Relaxed structures: Sn(100) on SnO2(100) (rutile structure)

The metal film is strained to fit the substrate, and the learned potential PET-MAD placed it. DFT then relaxed the substrate's upper half and the film's two nearest planes, with the rest of the film rigid.

The substrate's slab alone (48 O and 24 Sn atoms), relaxed in r2SCAN+rVV10:
72
Lattice="-4.746 3.1974 0 -9.4919 -12.7898 0 0 0 31.6455" pbc="T T F"
O -8.82 -11.191 5.5
O -8.82 -7.993 5.5
O -8.82 -4.796 5.5
O -4.074 -4.796 5.5
O -4.074 -1.598 5.5
O -4.074 1.599 5.5
Sn -14.175 -9.592 6.531
Sn -9.429 -9.592 6.531
Sn -9.429 -6.394 6.531
Sn -9.429 -3.197 6.531
Sn -4.683 -3.197 6.531
Sn -4.683 0 6.531
O -10.537 -11.191 7.392
O -10.537 -7.993 7.392
O -10.537 -4.796 7.392
O -5.791 -4.796 7.392
O -5.791 -1.599 7.392
O -5.791 1.599 7.392
O -12.835 -9.592 8.046
O -8.089 -9.592 8.046
O -8.089 -6.395 8.046
O -8.089 -3.197 8.046
O -3.343 -3.197 8.046
O -3.343 0 8.046
Sn -11.866 -7.994 8.936
Sn -7.12 -7.994 8.936
Sn -7.12 -4.796 8.936
Sn -7.12 -1.599 8.936
Sn -2.374 -1.599 8.936
Sn -2.374 1.599 8.936
O -10.943 -9.592 9.857
O -10.943 -6.395 9.857
O -6.197 -6.395 9.857
O -6.197 -3.197 9.857
O -6.197 0 9.857
O -1.451 0 9.857
O -8.57 -11.191 10.386
O -8.57 -7.994 10.386
O -8.57 -4.796 10.386
O -3.824 -4.796 10.386
O -3.824 -1.599 10.386
O -3.824 1.599 10.386
Sn -9.493 -9.592 11.308
Sn -9.493 -6.395 11.308
Sn -4.747 -6.395 11.308
Sn -4.747 -3.197 11.308
Sn -4.747 0 11.308
Sn -0.001 0 11.308
O -10.462 -11.191 12.197
O -10.462 -7.994 12.197
O -10.462 -4.796 12.197
O -5.716 -4.796 12.197
O -5.716 -1.599 12.197
O -5.716 1.599 12.197
O -12.91 -9.592 12.85
O -8.164 -9.592 12.85
O -8.164 -6.395 12.85
O -8.164 -3.197 12.85
O -3.418 -3.197 12.85
O -3.418 0 12.85
Sn -11.802 -11.191 13.711
Sn -11.802 -7.994 13.711
Sn -7.056 -7.994 13.711
Sn -7.056 -4.796 13.711
Sn -7.056 -1.599 13.711
Sn -2.31 -1.599 13.711
O -11.195 -9.592 14.743
O -11.195 -6.395 14.743
O -6.449 -6.395 14.743
O -6.449 -3.198 14.743
O -6.449 0 14.743
O -1.703 0 14.743

The strained film alone (40 Sn atoms), relaxed in r2SCAN+rVV10:
40
Lattice="-4.746 3.1974 0 -9.4919 -12.7898 0 0 0 31.6455" pbc="T T F"
Sn -9.363 -10.371 17.04
Sn -12.298 -9.623 17.042
Sn -7.465 -7.813 17.04
Sn -10.4 -7.065 17.042
Sn -5.567 -5.255 17.04
Sn -8.501 -4.507 17.042
Sn -3.668 -2.697 17.04
Sn -6.603 -1.949 17.042
Sn -1.77 -0.139 17.04
Sn -4.705 0.609 17.042
Sn -12.649 -10.012 19.93
Sn -9.004 -9.956 19.928
Sn -10.75 -7.454 19.93
Sn -7.105 -7.398 19.928
Sn -8.852 -4.896 19.93
Sn -5.207 -4.84 19.928
Sn -6.953 -2.338 19.93
Sn -3.308 -2.282 19.928
Sn -5.055 0.22 19.93
Sn -1.41 0.276 19.928
Sn -9.402 -10.465 22.896
Sn -12.249 -9.506 22.896
Sn -7.503 -7.907 22.896
Sn -10.351 -6.948 22.896
Sn -5.605 -5.349 22.896
Sn -8.452 -4.39 22.896
Sn -3.706 -2.791 22.896
Sn -6.554 -1.832 22.896
Sn -1.808 -0.233 22.896
Sn -4.656 0.726 22.896
Sn -12.724 -10.145 25.83
Sn -8.927 -9.826 25.83
Sn -10.825 -7.587 25.83
Sn -7.029 -7.268 25.83
Sn -8.927 -5.03 25.83
Sn -5.13 -4.71 25.83
Sn -7.029 -2.471 25.83
Sn -3.232 -2.152 25.83
Sn -5.13 0.086 25.83
Sn -1.334 0.406 25.83
